Relaxed structures: P41212 TeO2(110) on Pmn21 Ag3AsS4(010)

1 cell of TeO2(110) on 1 of Ag3AsS4(010), with [1-10] along [001]; the film is strained by +1.6% and −2.9% in the plane and −0.3% along its normal. The learned potential PET-MAD placed the film on the substrate, for up to three pairs of terminations. DFT then relaxed up to 6 Å on each side of the interface, with the rest of the substrate held and the rest of the film rigid, and the same atoms of each slab alone.

The interface (24 Ag, 8 As, 48 O, 32 S and 24 Te atoms), relaxed in r2SCAN+rVV10:
136
Lattice="6.5578 0 0 0 7.7247 0 0 0 64" pbc="T T F"
S 6.11 2.111 7.568
S 6.107 5.625 7.578
Ag 3.902 1.764 8.531
Ag 3.897 5.954 8.538
S 2.41 3.859 8.634
As 0.218 3.866 8.696
Ag 6.388 0.009 8.987
S 2.48 0.001 9.506
S 5.896 3.863 10.734
Ag 3.288 3.86 11.042
S 5.658 7.723 11.436
As 3.469 0 11.47
Ag 0.336 2.116 12.233
Ag 0.336 5.609 12.233
S 2.789 1.781 12.539
S 2.789 5.944 12.539
S 6.068 2.081 14.667
S 6.068 5.644 14.667
Ag 3.615 1.747 14.973
Ag 3.615 5.978 14.973
As 0.188 3.862 15.769
S 2.372 3.862 15.774
Ag 6.533 0 16.029
S 2.553 0 16.411
S 5.832 3.862 17.761
Ag 3.254 3.862 18.143
As 3.467 0 18.403
S 5.651 0 18.398
Ag 0.336 2.116 19.2
Ag 0.336 5.609 19.2
S 2.789 1.781 19.506
S 2.789 5.944 19.506
S 6.068 2.081 21.633
S 6.068 5.644 21.633
Ag 3.615 1.747 21.939
Ag 3.615 5.978 21.939
As 0.188 3.862 22.735
S 2.372 3.862 22.741
Ag 6.533 0 22.995
S 2.553 0 23.378
S 5.832 3.862 24.727
Ag 3.254 3.862 25.11
As 3.467 0 25.37
S 5.651 0 25.365
Ag 0.336 2.116 26.166
Ag 0.336 5.609 26.166
S 2.789 1.781 26.472
S 2.789 5.944 26.472
S 6.068 2.081 28.599
S 6.068 5.644 28.599
Ag 3.593 1.789 28.914
Ag 3.597 6.083 28.941
As 0.162 3.857 29.691
S 2.355 3.917 29.743
Ag 6.484 7.704 30.044
S 2.563 0.089 30.442
S 5.71 3.845 31.617
Ag 3.014 3.676 32.173
As 3.479 0.057 32.447
S 5.686 0.159 32.474
Ag 0.459 5.683 32.682
Ag 0.453 2.349 33.217
S 2.84 5.91 33.413
S 2.802 1.725 33.723
O 6.226 4.114 34.734
Te 4.774 4.649 35.703
Te 0.726 7.061 35.783
O 5.405 6.462 36.008
O 1.612 5.825 36.834
O 0.669 0.799 36.924
O 5.304 4.247 37.498
O 4.258 1.51 37.628
O 2.687 3.727 38.198
O 0.078 2.587 38.844
Te 4.582 2.885 38.764
Te 1.227 1.114 38.946
Te 1.476 4.965 38.904
Te 4.631 6.905 39.101
O 2.626 6.405 39.374
O 0.087 7.404 39.38
O 4.231 0.597 40.289
O 5.086 5.477 40.275
O 1.864 4.336 40.851
O 1.109 1.487 41.024
O 3.474 2.519 41.882
O 5.997 3.466 41.9
Te 1.459 2.989 42.13
Te 4.622 1.062 42.294
Te 4.85 4.925 42.305
Te 1.454 6.855 42.469
O 5.996 6.383 42.717
O 3.475 7.326 42.696
O 1.069 0.6 43.615
O 1.85 5.402 43.633
O 4.335 1.538 44.331
O 5.125 4.456 44.347
O 0.195 2.519 45.248
O 2.718 3.466 45.266
Te 4.738 2.989 45.496
Te 1.343 1.062 45.661
Te 1.571 4.925 45.671
Te 4.733 6.855 45.835
O 2.717 6.383 46.083
O 0.196 7.326 46.062
O 4.348 0.6 46.981
O 5.129 5.402 46.999
O 1.056 1.538 47.697
O 1.846 4.456 47.713
O 3.474 2.519 48.614
O 5.997 3.466 48.633
Te 1.459 2.989 48.862
Te 4.622 1.062 49.027
Te 4.85 4.925 49.037
Te 1.454 6.855 49.201
O 5.996 6.383 49.45
O 3.475 7.326 49.428
O 1.054 0.531 50.418
O 1.828 5.392 50.358
O 4.318 1.633 51.048
O 5.197 4.464 51.051
O 0.244 2.526 51.892
O 2.789 3.556 52.044
Te 4.807 3.038 52.249
Te 1.402 1.095 52.403
Te 1.612 4.988 52.447
Te 4.836 6.747 52.563
O 2.772 6.445 52.677
O 0.218 7.482 52.981
O 5.201 5.384 53.719
O 4.257 0.497 53.783
O 1.084 1.863 54.439
O 1.987 4.593 54.521
O 3.824 2.614 55.37
Te 1.931 3.065 55.576
Te 4.483 0.762 55.682
O 2.97 0.113 56.41

The strained slab of P41212 TeO2(110) alone (48 O and 24 Te atoms), relaxed in r2SCAN+rVV10:
72
Lattice="6.5578 0 0 0 7.7247 0 0 0 34.56" pbc="T T F"
O 6.375 4.112 6.473
Te 4.909 4.717 7.3
Te 0.929 6.951 7.393
O 5.596 6.526 7.658
O 0.934 0.748 8.438
O 1.786 5.74 8.489
O 5.22 4.336 9.15
O 4.272 1.528 9.232
O 2.691 3.648 9.953
O 0.126 2.584 10.291
Te 4.624 2.884 10.381
Te 1.278 1.131 10.521
Te 1.502 4.959 10.556
Te 4.644 6.907 10.714
O 0.105 7.428 10.895
O 2.649 6.392 11.041
O 4.259 0.607 11.902
O 5.126 5.502 11.9
O 1.833 4.389 12.519
O 1.069 1.538 12.596
O 3.452 2.53 13.501
O 5.974 3.476 13.519
Te 1.436 2.999 13.749
Te 4.599 1.072 13.913
Te 4.827 4.935 13.923
Te 1.431 6.865 14.088
O 5.974 6.393 14.336
O 3.453 7.336 14.315
O 1.046 0.61 15.234
O 1.828 5.412 15.252
O 4.312 1.548 15.95
O 5.103 4.466 15.965
O 0.173 2.53 16.867
O 2.695 3.476 16.885
Te 4.715 2.999 17.115
Te 1.32 1.072 17.279
Te 1.548 4.935 17.29
Te 4.71 6.865 17.454
O 2.695 6.393 17.702
O 0.174 7.336 17.681
O 4.325 0.61 18.6
O 5.107 5.412 18.618
O 1.033 1.548 19.316
O 1.824 4.466 19.331
O 3.452 2.53 20.233
O 5.974 3.476 20.251
Te 1.436 2.999 20.481
Te 4.599 1.072 20.645
Te 4.827 4.935 20.656
Te 1.431 6.865 20.82
O 3.453 7.336 21.047
O 5.974 6.393 21.068
O 1.031 0.541 22.037
O 1.806 5.402 21.977
O 4.295 1.644 22.667
O 5.175 4.475 22.67
O 0.221 2.536 23.51
O 2.767 3.566 23.663
Te 4.784 3.048 23.868
Te 1.379 1.106 24.022
Te 1.59 4.999 24.066
Te 4.813 6.758 24.182
O 2.749 6.455 24.296
O 0.196 7.493 24.6
O 5.178 5.394 25.338
O 4.234 0.507 25.402
O 1.061 1.873 26.057
O 1.964 4.604 26.14
O 3.801 2.624 26.988
Te 1.909 3.075 27.195
Te 4.46 0.772 27.301
O 2.947 0.123 28.028

The interface (24 Ag, 8 As, 48 O, 32 S and 24 Te atoms), relaxed in r2SCAN+rVV10:
136
Lattice="6.5578 0 0 0 7.7247 0 0 0 64" pbc="T T F"
S 6.11 2.111 7.601
S 6.107 5.625 7.612
Ag 3.902 1.764 8.564
Ag 3.897 5.954 8.572
As 0.218 3.866 8.729
S 2.41 3.859 8.668
Ag 6.388 0.009 9.021
S 2.48 0.001 9.54
S 5.896 3.863 10.768
Ag 3.288 3.86 11.075
As 3.469 0 11.504
S 5.658 7.723 11.47
Ag 0.336 2.116 12.267
Ag 0.336 5.609 12.267
S 2.789 1.781 12.573
S 2.789 5.944 12.573
S 6.068 2.081 14.7
S 6.068 5.644 14.7
Ag 3.615 1.747 15.006
Ag 3.615 5.978 15.006
As 0.188 3.862 15.803
S 2.372 3.862 15.808
Ag 6.533 0 16.063
S 2.553 0 16.445
S 5.832 3.862 17.794
Ag 3.254 3.862 18.177
As 3.467 0 18.437
S 5.651 0 18.432
Ag 0.336 2.116 19.233
Ag 0.336 5.609 19.233
S 2.789 1.781 19.539
S 2.789 5.944 19.539
S 6.068 2.081 21.667
S 6.068 5.644 21.667
Ag 3.615 1.747 21.973
Ag 3.615 5.978 21.973
As 0.188 3.862 22.769
S 2.372 3.862 22.774
Ag 6.533 0 23.029
S 2.553 0 23.412
S 5.832 3.862 24.761
Ag 3.254 3.862 25.143
As 3.467 0 25.403
S 5.651 0 25.398
Ag 0.336 2.116 26.2
Ag 0.336 5.609 26.2
S 2.789 1.781 26.506
S 2.789 5.944 26.506
S 6.068 2.081 28.633
S 6.068 5.644 28.633
Ag 3.61 1.671 28.947
Ag 3.608 5.957 28.947
S 2.37 3.823 29.724
As 0.182 3.86 29.723
Ag 6.503 0.004 30.044
S 2.555 7.681 30.416
S 5.764 3.885 31.689
Ag 3.14 4.064 32.132
As 3.481 0.026 32.415
S 5.675 0.005 32.454
Ag 0.606 5.637 32.72
Ag 0.415 2.129 33
S 2.842 1.878 33.399
S 2.826 6.048 33.637
O 6.446 2.61 35.314
Te 4.941 1.782 35.988
Te 2.032 3.56 36.047
O 4.048 3.463 36.242
O 1.972 2.064 37.147
O 1.613 4.965 37.168
O 5.516 1.538 37.796
O 4.678 6.377 37.828
O 0.644 7.219 38.546
O 3.176 0.528 38.976
Te 5.183 7.656 39.003
Te 1.815 5.873 39.133
Te 1.972 1.936 39.269
O 3.124 3.422 39.409
Te 5.18 4.022 39.353
O 0.583 4.541 39.704
O 4.665 5.423 40.535
O 5.538 2.605 40.556
O 1.498 6.535 41.137
O 2.309 1.648 41.311
O 6.434 0.627 42.175
O 3.912 7.405 42.157
Te 1.897 0.149 42.405
Te 5.287 2.086 42.58
Te 5.059 5.947 42.57
Te 1.891 4.015 42.744
O 6.434 3.543 42.992
O 3.913 4.487 42.971
O 2.288 2.562 43.908
O 1.507 5.485 43.891
O 5.563 1.616 44.622
O 4.772 6.423 44.606
O 3.155 0.627 45.542
O 0.633 7.405 45.523
Te 5.175 0.149 45.771
Te 2.008 2.086 45.946
Te 1.78 5.947 45.936
Te 5.17 4.015 46.11
O 0.634 4.487 46.337
O 3.155 3.543 46.358
O 5.567 2.562 47.275
O 4.786 5.485 47.257
O 2.284 1.616 47.988
O 1.494 6.423 47.973
O 6.434 0.627 48.908
O 3.912 7.405 48.889
Te 1.897 0.149 49.137
Te 5.287 2.086 49.312
Te 5.059 5.947 49.302
Te 1.891 4.015 49.476
O 6.434 3.543 49.725
O 3.913 4.487 49.703
O 1.499 5.517 50.581
O 2.291 2.675 50.751
O 5.702 1.56 51.339
O 4.806 6.455 51.321
O 3.214 0.683 52.092
Te 5.153 0.164 52.529
O 0.651 7.274 52.466
Te 1.972 1.982 52.744
Te 1.796 5.782 52.651
Te 5.151 3.771 52.856
O 0.602 4.348 52.874
O 3.139 3.334 53.348
O 5.672 2.471 54.014
O 4.793 5.403 54.05
O 2.318 0.975 54.661
O 1.655 5.852 54.785
O 6.219 7.434 55.576
Te 5.293 5.81 55.849
Te 1.796 7.389 55.864
O 3.732 6.67 56.41

The strained slab of P41212 TeO2(110) alone (48 O and 24 Te atoms), relaxed in r2SCAN+rVV10:
72
Lattice="6.5578 0 0 0 7.7247 0 0 0 34.56" pbc="T T F"
O 0.042 2.764 6.853
Te 5.042 1.916 7.383
Te 1.991 3.504 7.367
O 4.108 3.525 7.617
O 2.129 1.998 8.466
O 1.535 4.859 8.527
O 5.509 1.525 9.181
O 4.673 6.351 9.175
O 0.642 7.179 9.882
O 3.181 0.475 10.373
Te 5.179 7.611 10.363
Te 1.806 5.834 10.48
Te 1.991 1.905 10.592
Te 5.182 3.998 10.701
O 3.135 3.391 10.769
O 0.575 4.522 11.088
O 5.53 2.582 11.905
O 4.655 5.404 11.874
O 1.495 6.513 12.472
O 2.28 1.63 12.646
O 6.423 0.606 13.515
O 3.901 7.384 13.497
Te 1.886 0.129 13.745
Te 5.276 2.065 13.919
Te 5.048 5.927 13.909
Te 1.881 3.995 14.084
O 6.423 3.523 14.332
O 3.902 4.466 14.311
O 2.277 2.542 15.248
O 1.496 5.465 15.23
O 4.762 6.403 15.946
O 5.552 1.596 15.961
O 3.144 0.606 16.881
O 0.622 7.384 16.863
Te 5.165 0.129 17.111
Te 1.997 2.065 17.285
Te 1.769 5.927 17.275
Te 5.16 3.995 17.45
O 3.144 3.523 17.698
O 0.623 4.466 17.677
O 5.556 2.542 18.614
O 4.775 5.465 18.596
O 2.273 1.596 19.328
O 1.483 6.403 19.312
O 6.423 0.606 20.247
O 3.901 7.384 20.229
Te 1.886 0.129 20.477
Te 5.048 5.927 20.641
Te 5.276 2.065 20.652
Te 1.881 3.995 20.816
O 3.902 4.466 21.043
O 6.423 3.523 21.064
O 1.488 5.497 21.921
O 2.28 2.655 22.091
O 5.692 1.54 22.678
O 4.795 6.434 22.66
O 3.203 0.662 23.432
O 0.64 7.254 23.806
Te 5.142 0.143 23.868
Te 1.785 5.762 23.991
Te 1.961 1.962 24.083
Te 5.14 3.751 24.195
O 0.591 4.327 24.214
O 3.128 3.314 24.688
O 5.661 2.45 25.354
O 4.782 5.383 25.39
O 2.307 0.955 26.001
O 1.644 5.832 26.125
O 6.208 7.414 26.916
Te 5.282 5.79 27.188
Te 1.785 7.369 27.203
O 3.721 6.65 27.749
